Relaxed structures: Fdd2 PtF4(010) on P63mc BeO(0001)A

1 cell of PtF4(010) on 4 of BeO(0001)A, with [10-1] along [11-20]; the film is strained by +0.9% and −2.8% in the plane and +0.8% along its normal. The learned potential PET-MAD placed the film on the substrate, for up to three pairs of terminations. DFT then relaxed up to 6 Å on each side of the interface, with the rest of the substrate held and the rest of the film rigid, and the same atoms of each slab alone.

The interface (36 Be, 32 F, 36 O and 8 Pt atoms), relaxed in r2SCAN+rVV10:
112
Lattice="5.3774 0 0 -2.6887 4.657 0 0 0 53.76" pbc="T T F"
O 1.344 0.777 7.445
O -0.002 3.108 7.445
O 2.69 3.108 7.444
Be -1.345 3.884 7.849
Be 0.241 1.694 7.965
Be 2.448 1.693 7.962
Be 1.344 3.609 7.96
O -0.014 1.545 9.541
O 2.703 1.545 9.541
O 1.344 3.898 9.54
O -1.345 3.882 9.59
Be 1.344 0.745 10.098
Be 4.033 0.777 10.095
Be -0.028 3.122 10.098
Be 2.716 3.122 10.098
O 1.344 0.776 11.733
O 4.033 0.776 11.733
O 0 3.105 11.733
O 2.689 3.105 11.733
Be 0 1.552 12.266
Be 2.689 1.552 12.266
Be -1.344 3.881 12.266
Be 1.344 3.881 12.266
O 0 1.552 13.916
O 2.689 1.552 13.916
O -1.344 3.881 13.916
O 1.344 3.881 13.916
Be 1.344 0.776 14.449
Be 4.033 0.776 14.449
Be 0 3.105 14.449
Be 2.689 3.105 14.449
O 1.344 0.776 16.099
O 4.033 0.776 16.099
O 0 3.105 16.099
O 2.689 3.105 16.099
Be 0 1.552 16.632
Be 2.689 1.552 16.632
Be -1.344 3.881 16.632
Be 1.344 3.881 16.632
O 0 1.552 18.282
O 2.689 1.552 18.282
O -1.344 3.881 18.282
O 1.344 3.881 18.282
Be 1.344 0.776 18.815
Be 4.033 0.776 18.815
Be 0 3.105 18.815
Be 2.689 3.105 18.815
O 1.344 0.776 20.465
O 4.033 0.776 20.465
O 0 3.105 20.465
O 2.689 3.105 20.465
Be 0 1.552 20.999
Be 2.689 1.552 20.999
Be -1.344 3.881 20.999
Be 1.344 3.881 20.999
O -0.001 1.556 22.637
O 2.69 1.561 22.634
O 1.34 3.878 22.64
O -1.346 3.881 22.651
Be 1.345 0.797 23.17
Be 4.035 0.775 23.196
Be 0.008 3.094 23.198
Be 2.673 3.107 23.175
O 1.368 0.784 24.795
O 4.018 0.764 24.809
O 2.683 3.126 24.844
O -0.017 3.112 24.857
Be -1.349 3.908 25.123
Be 2.704 1.55 25.339
Be 1.325 3.899 25.415
Be -0.015 1.503 25.497
F 2.742 1.606 26.884
O 0.121 1.288 26.966
F 1.244 3.851 26.99
Pt 4.024 0.809 28.136
F -1.32 2.541 29.058
F 2.53 0.248 29.23
F -0.051 0.223 29.486
F 1.334 2.618 29.607
Pt 2.876 3.153 30.53
F -0.823 3.862 31.425
F 3.231 1.57 31.464
F 1.855 3.903 32.041
F 0.557 1.553 32.12
Pt 0.183 3.187 32.96
F 2.554 0.36 33.776
F -1.398 2.571 33.777
F -0.043 0.23 34.535
F 1.215 2.676 34.553
Pt 1.523 0.851 35.377
F 3.244 1.523 36.205
F -0.698 3.872 36.19
F 0.556 1.541 36.965
F 1.987 3.871 36.994
Pt 4.216 0.858 37.798
F 2.635 0.242 38.615
F -1.479 2.688 38.613
F -0.129 0.347 39.391
F 1.301 2.558 39.373
Pt 2.867 3.18 40.215
F 3.245 1.528 41.039
F -0.759 3.807 41.044
F 1.89 3.814 41.788
F 0.363 1.498 42.139
Pt 0.16 3.29 42.685
F 2.591 0.565 43.207
F -1.484 2.955 43.673
F 1.145 2.893 44.291
Pt 2.747 1.673 44.83
F 4.178 0.623 45.428
F 1.492 0.577 45.639
F 2.943 2.822 46.282

The strained slab of Fdd2 PtF4(010) alone (32 F and 8 Pt atoms), relaxed in r2SCAN+rVV10:
40
Lattice="5.3774 0 0 -2.6887 4.657 0 0 0 33.6" pbc="T T F"
F 0.339 2.965 7.185
F 4.471 0.583 7.622
F 1.73 0.881 8.245
Pt 0.132 1.772 8.605
F -1.619 2.846 8.986
F 1.094 3.118 9.805
F -0.073 0.567 10.209
Pt 2.842 3.304 10.653
F 3.029 1.502 11.201
F -0.792 3.799 11.521
F 1.907 3.881 12.314
F 0.562 1.578 12.355
Pt 0.178 3.225 13.145
F 2.549 0.399 13.96
F -1.403 2.61 13.962
F -0.048 0.269 14.72
F 1.21 2.715 14.738
Pt 1.518 0.89 15.562
F 3.239 1.562 16.39
F -0.703 3.911 16.375
F 0.551 1.58 17.15
F 1.982 3.91 17.178
Pt 4.211 0.897 17.982
F 2.63 0.281 18.8
F -1.484 2.727 18.798
F -0.134 0.386 19.576
F 1.296 2.597 19.558
Pt 2.862 3.219 20.399
F 3.24 1.567 21.223
F -0.765 3.846 21.228
F 1.884 3.853 21.972
F 0.358 1.537 22.323
Pt 0.155 3.329 22.87
F 2.586 0.604 23.392
F -1.489 2.994 23.858
F 1.14 2.932 24.476
Pt 2.742 1.712 25.015
F 4.173 0.662 25.612
F 1.487 0.616 25.824
F 2.937 2.861 26.467

The interface (36 Be, 32 F, 36 O and 8 Pt atoms), relaxed in r2SCAN+rVV10:
112
Lattice="5.3774 0 0 -2.6887 4.657 0 0 0 53.76" pbc="T T F"
Be -1.344 2.332 7.162
O 4.033 0.873 7.728
O -0.081 3.062 7.728
O 2.77 3.061 7.728
O 1.344 0.78 7.884
Be 1.344 3.884 8.118
Be 0.093 1.503 8.381
Be 2.596 1.503 8.379
Be -1.345 3.991 8.379
O 1.343 3.883 9.868
O -0.001 1.554 9.993
O 2.688 1.554 9.992
O -1.346 3.882 9.991
Be 1.344 0.777 10.525
Be 4.032 0.769 10.49
Be 0.007 3.111 10.491
Be 2.68 3.111 10.491
O 1.344 0.776 12.141
O 4.033 0.776 12.141
O 0 3.105 12.141
O 2.689 3.105 12.141
Be 0 1.552 12.674
Be 2.689 1.552 12.674
Be -1.344 3.881 12.674
Be 1.344 3.881 12.674
O 0 1.552 14.324
O 2.689 1.552 14.324
O -1.344 3.881 14.324
O 1.344 3.881 14.324
Be 1.344 0.776 14.857
Be 4.033 0.776 14.857
Be 0 3.105 14.857
Be 2.689 3.105 14.857
O 1.344 0.776 16.508
O 4.033 0.776 16.508
O 0 3.105 16.508
O 2.689 3.105 16.508
Be 0 1.552 17.041
Be 2.689 1.552 17.041
Be -1.344 3.881 17.041
Be 1.344 3.881 17.041
O 0 1.552 18.691
O 2.689 1.552 18.691
O -1.344 3.881 18.691
O 1.344 3.881 18.691
Be 1.344 0.776 19.224
Be 4.033 0.776 19.224
Be 0 3.105 19.224
Be 2.689 3.105 19.224
O 1.344 0.776 20.874
O 4.033 0.776 20.874
O 0 3.105 20.874
O 2.689 3.105 20.874
Be 0 1.552 21.407
Be 2.689 1.552 21.407
Be -1.344 3.881 21.407
Be 1.344 3.881 21.407
O 0 1.546 23.042
O 2.679 1.543 23.044
O -1.347 3.884 23.046
O 1.341 3.878 23.057
Be 1.335 0.775 23.56
Be 4.031 0.765 23.612
Be 0.006 3.102 23.61
Be 2.676 3.101 23.603
O 4.029 0.874 25.227
O -0.09 3.044 25.221
O 2.764 3.04 25.206
O 1.32 0.775 25.261
Be 2.672 1.541 25.697
Be -0.013 1.552 25.717
Be -1.358 3.873 25.663
F 2.612 1.475 27.34
F -1.355 3.954 27.307
F -0.07 1.592 27.577
Pt 3.829 2.473 28.513
F 2.223 3.475 29.135
F -0.461 3.538 29.796
F 3.528 1.172 29.979
Pt 1.273 4.025 30.807
F 1.589 2.333 31.559
F -2.326 4.647 31.682
F 3.006 0.05 32.424
F -1.006 2.38 32.403
Pt -1.369 4.008 33.271
F 1.003 1.181 34.087
F 2.428 3.392 34.089
F 3.783 1.051 34.846
F -0.336 3.497 34.865
Pt -0.028 1.672 35.688
F 0.439 0.036 36.501
F 1.693 2.344 36.517
F 3.125 0.035 37.305
F -0.996 2.362 37.277
Pt 2.664 1.679 38.109
F 1.084 1.064 38.926
F 2.347 3.51 38.925
F 3.697 1.168 39.703
F -0.25 3.38 39.684
Pt 1.316 4.001 40.526
F 1.694 2.349 41.35
F -2.311 4.628 41.355
F 0.338 4.635 42.099
F -1.188 2.319 42.45
Pt -1.391 4.111 42.996
F 1.04 1.386 43.519
F 2.342 3.776 43.984
F -0.406 3.714 44.602
Pt 1.196 2.495 45.141
F 2.627 1.444 45.739
F -0.059 1.398 45.95
F 1.391 3.643 46.594
